Relaxed structures from a DFT study of an N vacancy near the interface of pseudomorphic Al0.25Ga0.75N on GaN(0001)

They can include metastable forms and reference structures, such as a clean host or a free molecule. Learned potentials proposed many of the starting structures, and made any amorphous part.

A periodic cell (Al20Ga140N159, charge -2, net moment 1 μB), relaxed in r2SCAN:
319
Lattice="12.7344 0 0 0 11.0283 0 0 0 25.7721" pbc="T T T"
N 0.001 1.839 0.705
N 3.184 1.837 0.658
N 6.368 1.839 0.706
N 9.553 1.837 0.662
N 1.591 4.593 0.704
N 4.777 4.593 0.707
N 7.958 4.593 0.708
N 11.146 4.593 0.705
N 0.001 7.351 0.659
N 3.184 7.353 0.705
N 6.368 7.35 0.663
N 9.552 7.353 0.708
N 1.594 10.108 0.706
N 4.774 10.107 0.706
N 7.962 10.107 0.71
N 11.142 10.107 0.706
Ga 1.598 0.921 1.332
Ga 4.771 0.921 1.331
Ga 7.965 0.921 1.333
Ga 11.139 0.921 1.333
Ga 0.001 3.675 1.344
Ga 3.184 3.669 1.332
Ga 6.367 3.675 1.345
Ga 9.552 3.669 1.333
Ga 1.587 6.435 1.331
Ga 4.78 6.435 1.334
Ga 7.954 6.435 1.335
Ga 11.149 6.435 1.332
Ga 0.001 9.183 1.332
Ga 3.184 9.189 1.343
Ga 6.367 9.183 1.333
Ga 9.552 9.189 1.346
N 1.592 0.921 3.288
N 4.771 0.921 3.288
N 7.959 0.921 3.289
N 11.139 0.921 3.289
N 3.182 3.674 3.288
N 6.365 3.676 3.297
N 9.549 3.674 3.289
N 12.732 3.676 3.295
N 1.588 6.435 3.287
N 4.775 6.435 3.289
N 7.955 6.435 3.29
N 11.143 6.435 3.288
N 3.182 9.191 3.295
N 6.365 9.189 3.289
N 9.549 9.191 3.297
N 12.732 9.189 3.288
Ga 3.182 1.839 3.933
Ga 6.364 1.838 3.93
Ga 9.548 1.839 3.934
Ga 12.732 1.838 3.929
Ga 1.591 4.596 3.928
Ga 4.772 4.596 3.93
Ga 7.957 4.596 3.931
Ga 11.139 4.596 3.929
Ga 3.181 7.352 3.929
Ga 6.365 7.354 3.935
Ga 9.549 7.352 3.93
Ga 12.732 7.353 3.932
Ga 1.589 10.11 3.929
Ga 4.774 10.111 3.93
Ga 7.955 10.111 3.932
Ga 11.141 10.11 3.93
N 3.178 1.84 5.886
N 6.361 1.84 5.885
N 9.543 1.84 5.887
N 12.728 1.84 5.883
N 1.587 4.598 5.883
N 4.77 4.598 5.885
N 7.953 4.597 5.886
N 11.136 4.598 5.883
N 3.179 7.355 5.884
N 6.362 7.356 5.888
N 9.545 7.354 5.885
N 12.729 7.354 5.885
N 1.587 10.111 5.884
N 4.77 10.113 5.884
N 7.952 10.113 5.887
N 11.137 10.112 5.884
Ga 1.585 0.921 6.525
Ga 4.77 0.922 6.527
Ga 7.951 0.922 6.53
Ga 11.136 0.921 6.525
Ga 3.178 3.679 6.526
Ga 6.361 3.677 6.529
Ga 9.545 3.679 6.527
Ga 12.728 3.679 6.523
Ga 1.587 6.436 6.524
Ga 4.77 6.436 6.526
Ga 7.953 6.436 6.527
Ga 11.136 6.435 6.525
Ga 3.179 9.194 6.527
Ga 6.36 9.195 6.53
Ga 9.544 9.193 6.526
Ga 12.729 9.193 6.525
N 1.583 0.923 8.477
N 4.766 0.924 8.479
N 7.946 0.924 8.484
N 11.132 0.922 8.477
N 3.176 3.681 8.478
N 6.36 3.676 8.485
N 9.542 3.68 8.479
N 12.726 3.681 8.477
N 1.585 6.439 8.476
N 4.769 6.438 8.479
N 7.951 6.437 8.48
N 11.134 6.436 8.478
N 3.179 9.196 8.483
N 6.356 9.198 8.484
N 9.541 9.194 8.482
N 12.726 9.194 8.477
Ga 3.175 1.842 9.12
Ga 6.353 1.838 9.134
Ga 9.54 1.841 9.121
Ga 12.724 1.841 9.118
Ga 1.584 4.601 9.118
Ga 4.767 4.601 9.121
Ga 7.952 4.599 9.123
Ga 11.134 4.599 9.121
Ga 3.176 7.356 9.121
Ga 6.359 7.358 9.121
Ga 9.543 7.354 9.122
Ga 12.727 7.356 9.118
Ga 1.583 10.113 9.12
Ga 4.767 10.121 9.133
Ga 7.949 10.114 9.125
Ga 11.135 10.114 9.12
N 3.167 1.847 11.067
N 6.342 1.835 11.092
N 9.535 1.841 11.072
N 12.718 1.841 11.068
N 1.581 4.604 11.068
N 4.766 4.604 11.072
N 7.951 4.601 11.076
N 11.129 4.6 11.074
N 3.175 7.356 11.073
N 6.358 7.363 11.071
N 9.541 7.354 11.075
N 12.725 7.356 11.067
N 1.579 10.113 11.07
N 4.765 10.131 11.091
N 7.946 10.116 11.078
N 11.133 10.115 11.073
Ga 1.579 0.926 11.714
Ga 7.943 0.925 11.726
Ga 11.129 0.924 11.718
Ga 3.172 3.682 11.715
Ga 6.356 3.68 11.712
Ga 9.541 3.678 11.719
Ga 12.726 3.68 11.706
Ga 1.582 6.439 11.718
Ga 4.768 6.441 11.718
Ga 7.947 6.439 11.719
Ga 11.136 6.437 11.717
Ga 3.174 9.197 11.711
Ga 6.353 9.2 11.726
Ga 9.54 9.195 11.707
Ga 12.724 9.193 11.715
Ga 4.738 0.94 11.761
N 12.727 3.679 13.647
N 1.596 0.935 13.662
N 7.969 0.942 13.681
N 11.095 0.938 13.673
N 4.684 0.972 13.742
N 9.542 3.641 13.676
N 3.174 3.663 13.662
N 6.361 3.679 13.652
N 1.554 6.46 13.673
N 4.803 6.465 13.67
N 7.92 6.456 13.676
N 11.166 6.451 13.674
N 3.178 9.197 13.65
N 6.353 9.17 13.68
N 9.54 9.192 13.652
N 12.72 9.153 13.668
Ga 6.343 1.845 14.324
Al 9.537 1.838 14.285
Ga 12.722 1.84 14.306
Ga 1.584 4.602 14.307
Ga 4.774 4.606 14.296
Ga 7.95 4.596 14.298
Ga 11.139 4.593 14.295
Ga 3.179 7.361 14.296
Al 6.36 7.364 14.284
Ga 9.545 7.354 14.294
Al 12.728 7.353 14.282
Ga 1.581 10.107 14.294
Ga 4.757 10.127 14.324
Ga 7.949 10.115 14.3
Ga 11.134 10.111 14.293
Al 3.099 1.887 14.388
N 9.554 1.83 16.175
N 12.726 1.865 16.25
N 4.852 4.619 16.236
N 11.176 4.569 16.248
N 12.727 7.341 16.172
N 3.189 7.389 16.249
N 6.382 7.362 16.174
N 1.606 10.035 16.235
N 11.106 10.084 16.247
N 6.383 1.868 16.264
N 1.562 4.589 16.251
N 7.939 4.573 16.252
N 9.553 7.383 16.25
N 4.758 10.082 16.264
N 7.999 10.089 16.254
Ga 1.74 0.938 16.735
Ga 3.242 3.541 16.739
Ga 11.149 0.917 16.849
Al 0.018 3.665 16.836
Al 6.368 3.669 16.845
Ga 9.557 3.659 16.848
Ga 1.594 6.431 16.847
Ga 4.788 6.447 16.848
Ga 7.953 6.432 16.848
Ga 11.152 6.425 16.847
Al 3.188 9.196 16.844
Al 9.552 9.185 16.847
Ga 12.729 9.173 16.847
Ga 7.964 0.919 16.855
Ga 4.666 0.983 16.882
Ga 6.371 9.191 16.855
N 0.005 3.672 18.732
N 6.379 3.67 18.741
N 3.194 9.184 18.74
N 9.557 9.184 18.741
N 1.647 0.939 18.765
N 8.009 0.931 18.816
N 11.119 0.93 18.81
N 3.193 3.619 18.767
N 9.559 3.631 18.81
N 1.565 6.45 18.808
N 4.815 6.45 18.81
N 7.934 6.445 18.81
N 11.181 6.447 18.808
N 0.004 9.146 18.809
N 6.381 9.141 18.816
N 4.779 0.917 18.872
Ga 0.026 1.833 19.375
Al 3.202 1.828 19.387
Ga 6.386 1.838 19.415
Al 9.565 1.831 19.408
Ga 1.607 4.577 19.375
Ga 4.778 4.578 19.381
Ga 7.96 4.585 19.406
Ga 11.16 4.584 19.403
Al 0.008 7.347 19.404
Al 6.374 7.344 19.408
Ga 3.189 7.355 19.404
Ga 9.558 7.352 19.407
Ga 1.608 10.116 19.38
Ga 4.783 10.093 19.415
Ga 7.972 10.101 19.412
Ga 11.145 10.101 19.407
N 3.189 1.835 21.291
N 9.56 1.834 21.299
N 0.006 7.348 21.296
N 6.375 7.346 21.3
N 0.01 1.871 21.351
N 6.383 1.875 21.38
N 1.567 4.57 21.351
N 4.813 4.57 21.355
N 7.934 4.573 21.369
N 11.182 4.572 21.366
N 3.188 7.385 21.367
N 9.557 7.386 21.369
N 1.631 10.088 21.354
N 4.749 10.077 21.38
N 7.999 10.085 21.374
N 11.115 10.085 21.369
Ga 1.606 0.92 21.956
Ga 4.776 0.918 21.955
Ga 7.975 0.919 21.971
Ga 11.149 0.92 21.96
Al 0.01 3.669 21.955
Ga 3.189 3.663 21.956
Al 6.372 3.675 21.966
Ga 9.558 3.665 21.966
Ga 1.591 6.427 21.958
Ga 4.786 6.429 21.961
Ga 7.959 6.432 21.968
Ga 11.156 6.432 21.965
Ga 0.01 9.181 21.959
Al 3.186 9.185 21.965
Ga 6.373 9.176 21.971
Al 9.558 9.186 21.97
N 1.631 0.936 23.92
N 4.744 0.937 23.921
N 8 0.936 23.93
N 11.113 0.937 23.922
N 3.188 3.633 23.92
N 9.555 3.633 23.926
N 0.005 3.672 23.853
N 6.37 3.676 23.862
N 1.56 6.449 23.92
N 4.814 6.45 23.922
N 7.928 6.451 23.927
N 11.182 6.45 23.924
N 0.005 9.147 23.921
N 6.372 9.146 23.93
N 3.184 9.187 23.861
N 9.555 9.187 23.864
Ga 0.006 1.84 24.522
Al 3.188 1.835 24.529
Ga 6.37 1.84 24.523
Al 9.556 1.835 24.535
Ga 1.592 4.589 24.521
Ga 4.781 4.59 24.524
Ga 7.959 4.59 24.527
Ga 11.152 4.589 24.523
Al 0.005 7.35 24.531
Al 6.37 7.348 24.536
Ga 3.186 7.353 24.523
Ga 9.555 7.353 24.527
Ga 1.599 10.105 24.524
Ga 4.774 10.105 24.522
Ga 7.967 10.104 24.529
Ga 11.144 10.105 24.524

A periodic cell (Al20Ga140N159, charge -2, net moment 1 μB), relaxed in r2SCAN:
319
Lattice="12.7344 0 0 0 11.0283 0 0 0 25.7721" pbc="T T T"
N 3.182 1.841 0.658
N 6.365 1.842 0.706
N 9.549 1.84 0.66
N 12.732 1.842 0.706
N 1.588 4.596 0.705
N 4.775 4.597 0.705
N 7.955 4.596 0.707
N 11.142 4.596 0.708
N 3.182 7.358 0.706
N 6.365 7.355 0.661
N 9.549 7.356 0.708
N 12.732 7.355 0.661
N 1.592 10.111 0.705
N 4.771 10.111 0.705
N 7.958 10.111 0.706
N 11.139 10.111 0.706
Ga 1.596 0.924 1.332
Ga 4.768 0.924 1.332
Ga 7.962 0.924 1.333
Ga 11.136 0.924 1.333
Ga 3.182 3.672 1.331
Ga 6.364 3.678 1.345
Ga 9.549 3.672 1.334
Ga 12.733 3.678 1.345
Ga 1.585 6.438 1.332
Ga 4.778 6.438 1.332
Ga 7.951 6.438 1.334
Ga 11.146 6.438 1.334
Ga 3.182 9.193 1.345
Ga 6.365 9.187 1.333
Ga 9.549 9.193 1.345
Ga 12.733 9.187 1.333
N 1.592 0.919 3.288
N 4.772 0.919 3.288
N 7.959 0.919 3.289
N 11.139 0.919 3.289
N -0.001 3.675 3.296
N 3.182 3.673 3.288
N 6.365 3.675 3.296
N 9.549 3.673 3.289
N 1.589 6.433 3.288
N 4.776 6.433 3.288
N 7.955 6.433 3.29
N 11.143 6.433 3.29
N -0.001 9.187 3.288
N 3.182 9.189 3.297
N 6.366 9.187 3.288
N 9.549 9.189 3.296
Ga -0.001 1.836 3.93
Ga 3.182 1.837 3.933
Ga 6.365 1.836 3.93
Ga 9.549 1.837 3.933
Ga 1.592 4.594 3.93
Ga 4.773 4.594 3.93
Ga 7.958 4.594 3.931
Ga 11.141 4.594 3.931
Ga 3.182 7.349 3.93
Ga -0.001 7.351 3.934
Ga 6.365 7.351 3.934
Ga 9.549 7.35 3.93
Ga 1.59 10.109 3.93
Ga 4.775 10.109 3.93
Ga 7.957 10.108 3.929
Ga 11.142 10.108 3.929
N -0.001 1.835 5.885
N 3.182 1.834 5.886
N 6.365 1.835 5.885
N 9.549 1.834 5.886
N 1.591 4.591 5.885
N 4.773 4.591 5.885
N 7.957 4.591 5.886
N 11.142 4.591 5.886
N 0 7.347 5.887
N 3.182 7.346 5.886
N 6.364 7.347 5.887
N 9.549 7.348 5.885
N 1.59 10.105 5.884
N 4.774 10.105 5.884
N 7.957 10.105 5.884
N 11.142 10.105 5.884
Ga 1.59 0.914 6.526
Ga 4.774 0.914 6.526
Ga 7.957 0.915 6.525
Ga 11.142 0.915 6.525
Ga 0 3.672 6.529
Ga 3.182 3.672 6.528
Ga 6.364 3.673 6.528
Ga 9.549 3.673 6.526
Ga 1.591 6.427 6.53
Ga 4.773 6.427 6.53
Ga 7.958 6.429 6.527
Ga 11.141 6.429 6.527
Ga -0.001 9.186 6.526
Ga 3.182 9.185 6.525
Ga 6.365 9.185 6.525
Ga 9.55 9.186 6.525
N 1.591 0.911 8.478
N 4.775 0.911 8.478
N 7.958 0.912 8.477
N 11.143 0.912 8.478
N 0.003 3.671 8.485
N 3.183 3.668 8.48
N 6.364 3.671 8.484
N 9.55 3.67 8.479
N 1.592 6.422 8.484
N 4.774 6.422 8.484
N 7.958 6.426 8.48
N 11.142 6.426 8.48
N 0 9.181 8.478
N 3.183 9.181 8.479
N 6.367 9.181 8.478
N 9.55 9.183 8.48
Ga 0 1.83 9.122
Ga 3.183 1.83 9.121
Ga 6.367 1.83 9.12
Ga 9.551 1.831 9.117
Ga 1.598 4.585 9.134
Ga 4.769 4.585 9.133
Ga 7.959 4.589 9.122
Ga 11.142 4.589 9.123
Ga 0.001 7.343 9.121
Ga 3.183 7.343 9.125
Ga 6.365 7.343 9.121
Ga 9.55 7.344 9.121
Ga 1.591 10.102 9.12
Ga 4.775 10.101 9.119
Ga 7.957 10.102 9.119
Ga 11.144 10.102 9.12
N 0 1.828 11.074
N 3.183 1.823 11.068
N 6.368 1.828 11.071
N 9.551 1.83 11.067
N 1.605 4.578 11.092
N 4.761 4.579 11.091
N 7.96 4.588 11.076
N 11.141 4.588 11.076
N 0.002 7.34 11.072
N 3.183 7.338 11.077
N 6.364 7.34 11.072
N 9.55 7.341 11.075
N 1.589 10.099 11.072
N 4.777 10.098 11.069
N 7.955 10.1 11.072
N 11.145 10.101 11.073
Ga 1.595 0.909 11.722
Ga 4.773 0.908 11.716
Ga 7.96 0.911 11.714
Ga 11.142 0.911 11.715
Ga 0.001 3.667 11.712
Ga 6.365 3.667 11.711
Ga 9.55 3.666 11.718
Ga 1.593 6.42 11.726
Ga 4.773 6.42 11.726
Ga 7.956 6.426 11.719
Ga 11.144 6.426 11.719
Ga 0.002 9.179 11.719
Ga 3.183 9.181 11.709
Ga 6.364 9.178 11.718
Ga 9.55 9.182 11.705
Ga 3.183 3.638 11.761
N 3.183 9.181 13.649
N 9.55 9.182 13.649
N 1.617 0.92 13.674
N 4.758 0.917 13.664
N 7.995 0.928 13.667
N 11.108 0.927 13.669
N 3.185 3.578 13.742
N 9.55 3.633 13.676
N 0.001 3.671 13.653
N 6.366 3.671 13.651
N 1.564 6.435 13.681
N 4.803 6.436 13.681
N 7.928 6.444 13.676
N 11.173 6.444 13.676
N 6.369 9.142 13.672
N 12.732 9.142 13.674
Ga 6.373 1.833 14.295
Al 9.551 1.83 14.28
Ga 12.73 1.832 14.297
Ga 1.596 4.575 14.323
Ga 4.771 4.577 14.323
Ga 7.956 4.587 14.297
Ga 11.145 4.587 14.297
Al 0.002 7.342 14.285
Ga 3.183 7.347 14.3
Al 6.364 7.343 14.285
Ga 9.55 7.346 14.294
Ga 1.591 10.099 14.309
Ga 4.776 10.098 14.306
Ga 7.958 10.102 14.291
Ga 11.143 10.102 14.292
Al 3.192 1.751 14.399
N 9.549 1.837 16.17
N 6.417 1.891 16.236
N 12.681 1.889 16.238
N 6.374 7.36 16.175
N 9.549 7.39 16.249
N 12.725 7.356 16.175
N 7.995 10.091 16.246
N 11.103 10.09 16.247
N 1.553 4.6 16.263
N 4.814 4.603 16.262
N 7.931 4.584 16.251
N 11.167 4.583 16.252
N 3.182 7.399 16.253
N 1.607 10.083 16.252
N 4.755 10.085 16.251
Ga 1.679 1.026 16.746
Ga 4.679 1.033 16.733
Ga 7.967 0.923 16.848
Ga 11.131 0.922 16.848
Al 0.004 3.68 16.844
Al 6.36 3.681 16.843
Ga 9.549 3.666 16.846
Ga 7.949 6.44 16.849
Ga 11.148 6.438 16.85
Al 3.181 9.211 16.839
Ga 6.364 9.196 16.849
Al 9.548 9.191 16.845
Ga 12.733 9.192 16.85
Ga 3.184 3.563 16.868
Ga 1.587 6.445 16.852
Ga 4.778 6.447 16.852
N 6.365 3.69 18.739
N 12.731 3.689 18.74
N 3.18 9.2 18.734
N 9.548 9.196 18.739
N 7.99 0.945 18.809
N 11.105 0.944 18.809
N 1.631 0.955 18.772
N 4.726 0.959 18.762
N 9.548 3.644 18.808
N 1.554 6.471 18.813
N 4.809 6.472 18.813
N 7.924 6.46 18.811
N 11.173 6.46 18.811
N 6.368 9.164 18.81
N 12.727 9.162 18.81
N 3.181 3.676 18.86
Ga 0.01 1.849 19.383
Ga 6.349 1.85 19.379
Al 9.547 1.844 19.406
Al 3.179 1.859 19.387
Ga 1.581 4.611 19.41
Ga 4.781 4.611 19.41
Ga 7.95 4.597 19.405
Ga 11.146 4.597 19.406
Ga 3.181 7.374 19.406
Al 6.365 7.367 19.407
Ga 9.548 7.365 19.408
Al 12.731 7.365 19.407
Ga 1.596 10.131 19.378
Ga 4.764 10.134 19.375
Ga 7.962 10.116 19.406
Ga 11.134 10.115 19.407
N 3.181 1.844 21.29
N 9.548 1.846 21.297
N 6.367 7.362 21.298
N 12.73 7.361 21.299
N 6.362 1.883 21.353
N 12.733 1.883 21.356
N 1.55 4.589 21.376
N 4.812 4.589 21.375
N 7.925 4.583 21.368
N 11.171 4.583 21.368
N 3.181 7.4 21.369
N 9.548 7.398 21.369
N 1.622 10.101 21.353
N 4.74 10.102 21.351
N 7.991 10.098 21.368
N 11.105 10.097 21.369
Ga 1.597 0.931 21.957
Ga 4.764 0.931 21.957
Ga 7.959 0.932 21.96
Ga 11.136 0.931 21.961
Ga 3.181 3.677 21.954
Al 6.365 3.681 21.964
Ga 9.548 3.676 21.967
Al 12.731 3.681 21.965
Ga 1.583 6.447 21.968
Ga 4.78 6.447 21.968
Ga 7.949 6.444 21.967
Ga 11.147 6.444 21.967
Ga 0.001 9.194 21.961
Al 3.181 9.203 21.956
Ga 6.361 9.195 21.96
Al 9.548 9.198 21.969
N 1.624 0.945 23.92
N 4.738 0.945 23.92
N 7.991 0.945 23.921
N 11.105 0.945 23.922
N 3.181 3.641 23.92
N 9.548 3.641 23.926
N 6.366 3.679 23.86
N 12.731 3.68 23.861
N 1.555 6.461 23.927
N 4.808 6.461 23.927
N 7.921 6.458 23.926
N 11.175 6.458 23.926
N 3.182 9.198 23.854
N 6.364 9.156 23.921
N 9.548 9.195 23.863
N 12.733 9.156 23.922
Al 3.181 1.844 24.529
Ga 6.364 1.847 24.524
Al 9.548 1.842 24.533
Ga 12.733 1.847 24.524
Ga 1.586 4.597 24.522
Ga 4.776 4.597 24.521
Ga 7.952 4.597 24.526
Ga 11.144 4.597 24.527
Ga 3.182 7.365 24.524
Al 6.365 7.359 24.534
Ga 9.549 7.361 24.527
Al 12.732 7.358 24.535
Ga 1.594 10.114 24.522
Ga 4.769 10.114 24.523
Ga 7.959 10.113 24.523
Ga 11.137 10.113 24.524

A periodic cell (Al20Ga140N159, charge -1), relaxed in r2SCAN:
319
Lattice="12.7344 0 0 0 11.0283 0 0 0 25.7721" pbc="T T T"
N 3.18 1.84 0.663
N 6.363 1.842 0.71
N 9.545 1.84 0.665
N 12.73 1.842 0.712
N 1.586 4.597 0.712
N 4.773 4.596 0.708
N 7.952 4.596 0.71
N 11.139 4.597 0.715
N 3.179 7.357 0.711
N 6.364 7.355 0.663
N 9.546 7.356 0.712
N 12.729 7.354 0.669
N 1.59 10.11 0.71
N 4.77 10.111 0.71
N 7.956 10.111 0.707
N 11.136 10.111 0.713
Ga 1.593 0.924 1.332
Ga 4.766 0.924 1.332
Ga 7.959 0.923 1.333
Ga 11.133 0.924 1.334
Ga 3.18 3.672 1.331
Ga 6.363 3.678 1.344
Ga 9.546 3.672 1.334
Ga 12.731 3.678 1.346
Ga 1.583 6.438 1.334
Ga 4.777 6.438 1.331
Ga 7.949 6.438 1.332
Ga 11.143 6.439 1.337
Ga 3.18 9.193 1.345
Ga 6.364 9.187 1.332
Ga 9.546 9.192 1.345
Ga 12.731 9.187 1.334
N 1.595 0.919 3.29
N 4.774 0.918 3.29
N 7.963 0.919 3.29
N 11.142 0.919 3.292
N 0.001 3.675 3.3
N 3.184 3.673 3.29
N 6.368 3.675 3.297
N 9.552 3.673 3.292
N 1.591 6.433 3.292
N 4.778 6.433 3.288
N 7.958 6.433 3.29
N 11.146 6.433 3.294
N 0.001 9.187 3.292
N 3.184 9.188 3.298
N 6.368 9.186 3.29
N 9.553 9.188 3.298
Ga 0.002 1.836 3.93
Ga 3.185 1.837 3.932
Ga 6.369 1.836 3.927
Ga 9.554 1.836 3.932
Ga 1.594 4.594 3.931
Ga 4.775 4.594 3.927
Ga 7.962 4.594 3.928
Ga 11.144 4.594 3.932
Ga 3.185 7.349 3.929
Ga 6.368 7.349 3.931
Ga 9.552 7.35 3.93
Ga 0.002 7.351 3.935
Ga 1.592 10.108 3.929
Ga 4.778 10.107 3.928
Ga 7.96 10.107 3.927
Ga 11.146 10.108 3.93
N 0.008 1.834 5.885
N 3.19 1.833 5.885
N 6.375 1.833 5.882
N 9.561 1.833 5.885
N 1.598 4.59 5.886
N 4.78 4.59 5.881
N 7.967 4.59 5.883
N 11.15 4.59 5.887
N 0.007 7.348 5.889
N 3.188 7.345 5.884
N 6.373 7.344 5.883
N 9.558 7.346 5.885
N 1.597 10.105 5.883
N 4.782 10.102 5.883
N 7.967 10.103 5.88
N 11.151 10.105 5.885
Ga 1.599 0.913 6.525
Ga 4.783 0.913 6.521
Ga 7.969 0.912 6.518
Ga 11.153 0.914 6.527
Ga 0.008 3.67 6.531
Ga 3.19 3.671 6.525
Ga 6.373 3.674 6.52
Ga 9.558 3.672 6.525
Ga 1.598 6.426 6.53
Ga 4.78 6.426 6.526
Ga 7.966 6.427 6.524
Ga 11.15 6.428 6.528
Ga 0.008 9.186 6.528
Ga 3.187 9.183 6.522
Ga 6.376 9.182 6.518
Ga 9.559 9.185 6.524
N 1.604 0.911 8.475
N 4.79 0.908 8.472
N 7.978 0.908 8.467
N 11.16 0.912 8.48
N 0.013 3.667 8.487
N 3.193 3.667 8.476
N 6.376 3.674 8.473
N 9.562 3.669 8.476
N 1.601 6.421 8.483
N 4.783 6.421 8.478
N 7.971 6.424 8.476
N 11.155 6.426 8.48
N 0.014 9.184 8.48
N 3.188 9.178 8.474
N 6.383 9.175 8.467
N 9.566 9.181 8.478
Ga 0.019 1.827 9.131
Ga 3.197 1.829 9.114
Ga 6.388 1.832 9.1
Ga 9.567 1.83 9.115
Ga 1.608 4.584 9.133
Ga 4.78 4.584 9.127
Ga 7.971 4.587 9.12
Ga 11.153 4.589 9.124
Ga 0.012 7.346 9.124
Ga 3.194 7.341 9.124
Ga 6.376 7.338 9.117
Ga 9.562 7.343 9.121
Ga 1.604 10.106 9.127
Ga 4.789 10.09 9.101
Ga 7.97 10.099 9.113
Ga 11.158 10.102 9.123
N 6.405 1.833 11.04
N 4.795 10.074 11.042
N 0.03 1.824 11.085
N 3.211 1.821 11.059
N 9.576 1.83 11.061
N 1.616 4.579 11.088
N 4.775 4.577 11.081
N 7.974 4.585 11.07
N 11.154 4.59 11.075
N 0.016 7.348 11.074
N 3.196 7.336 11.075
N 6.376 7.327 11.065
N 9.563 7.339 11.073
N 1.608 10.113 11.08
N 7.973 10.096 11.062
N 11.164 10.101 11.074
Ga 1.632 0.92 11.748
Ga 4.82 0.89 11.655
Ga 7.984 0.908 11.704
Ga 11.164 0.912 11.72
Ga 0.013 3.668 11.714
Ga 6.377 3.664 11.705
Ga 9.563 3.665 11.718
Ga 1.604 6.422 11.726
Ga 4.783 6.413 11.729
Ga 7.97 6.42 11.718
Ga 11.159 6.429 11.722
Ga 0.023 9.188 11.73
Ga 3.197 9.18 11.707
Ga 6.384 9.166 11.707
Ga 9.568 9.181 11.705
Ga 3.198 3.638 11.751
N 4.845 0.873 13.568
N 6.367 3.665 13.645
N 3.192 9.183 13.647
N 9.571 9.181 13.646
N 8.029 0.918 13.654
N 11.138 0.933 13.669
N 1.685 0.956 13.72
N 3.191 3.574 13.724
N 9.558 3.634 13.673
N 0.004 3.675 13.651
N 1.569 6.442 13.676
N 4.803 6.419 13.687
N 7.939 6.434 13.672
N 11.187 6.454 13.678
N 6.396 9.113 13.658
N 0.029 9.168 13.685
Al 3.343 1.739 14.339
Ga 0.024 1.841 14.31
Ga 6.408 1.82 14.274
Al 9.572 1.829 14.28
Ga 1.597 4.582 14.313
Ga 4.76 4.554 14.335
Ga 7.957 4.579 14.296
Ga 11.148 4.595 14.299
Ga 3.187 7.348 14.302
Al 6.37 7.32 14.285
Ga 9.556 7.346 14.295
Al 0.014 7.363 14.29
Ga 1.623 10.135 14.336
Ga 4.808 10.072 14.276
Ga 7.973 10.093 14.286
Ga 11.158 10.11 14.298
N 9.536 1.839 16.169
N 6.42 1.87 16.218
N 12.644 1.914 16.242
N 7.892 4.57 16.248
N 1.472 4.66 16.244
N 6.346 7.302 16.175
N 9.535 7.391 16.248
N 12.724 7.419 16.18
N 4.781 10.023 16.218
N 7.992 10.074 16.239
N 4.695 4.489 16.283
N 11.13 4.609 16.252
N 3.165 7.408 16.253
N 11.105 10.104 16.251
N 1.655 10.227 16.283
Ga 4.669 0.966 16.576
Ga 7.957 0.91 16.845
Al 6.317 3.65 16.84
Ga 9.519 3.669 16.846
Al 12.689 3.707 16.849
Al 3.188 9.231 16.842
Ga 6.368 9.152 16.844
Al 9.55 9.191 16.846
Ga 11.112 0.933 16.855
Ga 1.642 1.214 16.908
Ga 2.948 3.511 16.913
Ga 4.733 6.388 16.85
Ga 7.939 6.422 16.852
Ga 1.563 6.479 16.857
Ga 11.145 6.468 16.851
Ga 0.028 9.263 16.856
N 4.688 0.967 18.698
N 6.344 3.685 18.735
N 12.707 3.694 18.748
N 3.167 9.202 18.736
N 9.54 9.197 18.74
N 7.97 0.94 18.805
N 11.083 0.949 18.817
N 9.528 3.645 18.808
N 1.539 6.476 18.819
N 4.792 6.462 18.808
N 7.912 6.457 18.811
N 11.161 6.467 18.812
N 6.356 9.158 18.804
N 12.72 9.171 18.814
N 1.583 0.949 18.874
N 3.154 3.676 18.88
Ga 6.314 1.837 19.355
Al 9.523 1.845 19.409
Al 3.161 1.854 19.4
Ga 12.703 1.861 19.427
Ga 1.556 4.618 19.429
Ga 4.759 4.604 19.407
Ga 7.928 4.592 19.405
Ga 11.123 4.605 19.41
Ga 3.171 7.375 19.406
Al 6.348 7.361 19.402
Ga 9.534 7.367 19.409
Al 12.718 7.373 19.41
Ga 1.584 10.123 19.408
Ga 4.752 10.15 19.353
Ga 7.949 10.112 19.404
Ga 11.123 10.119 19.412
N 3.175 1.844 21.304
N 9.532 1.847 21.302
N 6.345 1.88 21.341
N 6.354 7.36 21.296
N 12.718 7.364 21.304
N 4.731 10.106 21.34
N 12.711 1.891 21.389
N 1.535 4.592 21.39
N 4.799 4.588 21.377
N 7.91 4.582 21.369
N 11.156 4.587 21.374
N 3.172 7.4 21.371
N 9.536 7.398 21.372
N 1.612 10.095 21.378
N 7.98 10.097 21.367
N 11.095 10.099 21.375
Ga 1.585 0.932 21.961
Ga 4.756 0.929 21.96
Ga 7.941 0.932 21.955
Ga 11.117 0.931 21.974
Ga 3.17 3.678 21.959
Al 6.351 3.676 21.959
Ga 9.533 3.677 21.969
Al 12.714 3.689 21.981
Ga 4.769 6.444 21.968
Ga 7.937 6.443 21.965
Ga 11.135 6.447 21.971
Ga 1.572 6.452 21.973
Al 3.177 9.203 21.96
Ga 6.348 9.195 21.953
Al 9.537 9.198 21.971
Ga 12.723 9.194 21.972
N 1.616 0.946 23.928
N 4.732 0.944 23.926
N 7.982 0.945 23.922
N 11.095 0.944 23.934
N 3.173 3.642 23.927
N 9.54 3.641 23.93
N 6.358 3.677 23.86
N 12.721 3.684 23.876
N 1.548 6.463 23.934
N 4.802 6.46 23.93
N 7.914 6.458 23.928
N 11.168 6.46 23.932
N 3.179 9.198 23.861
N 6.356 9.156 23.92
N 9.541 9.195 23.867
N 12.724 9.156 23.934
Al 3.175 1.844 24.532
Ga 6.357 1.846 24.525
Al 9.539 1.843 24.536
Ga 12.725 1.847 24.527
Ga 1.58 4.6 24.527
Ga 4.77 4.597 24.521
Ga 7.944 4.597 24.525
Ga 11.134 4.599 24.532
Ga 3.177 7.365 24.526
Al 6.358 7.359 24.533
Ga 9.541 7.361 24.527
Al 12.726 7.359 24.54
Ga 1.589 10.114 24.523
Ga 4.765 10.113 24.524
Ga 7.951 10.113 24.521
Ga 11.129 10.112 24.529
